Relaxed crystal structures

Te5O4F22 (I41/a), relaxed in r2SCAN+rVV10:
{"group": "I4_1/a", "origin": 2, "cell": {"a": 9.527, "c": 19.187}, "sites": [["Te", "4a", 0, 0.25, 0.125], ["Te", "16f", 0.2199, 0.0431, 0.8483], ["O", "16f", 0.0592, 0.4404, 0.1237], ["F", "8e", 0, 0.25, 0.0287], ["F", "16f", 0.0756, 0.421, 0.3359], ["F", "16f", 0.1118, 0.1346, 0.7833], ["F", "16f", 0.0993, 0.1208, 0.5726], ["F", "16f", 0.161, 0.4795, 0.9672], ["F", "16f", 0.1691, 0.0462, 0.4133]]}

LaGaTeO6 (P-31c), relaxed in r2SCAN+rVV10:
{"group": "P-31c", "cell": {"a": 5.143, "c": 10.424}, "sites": [["La", "2b", 0, 0, 0], ["Ga", "2c", "1/3", "2/3", 0.25], ["Te", "2d", "2/3", "1/3", 0.25], ["O", "12i", 0.008, 0.3774, 0.6455]]}
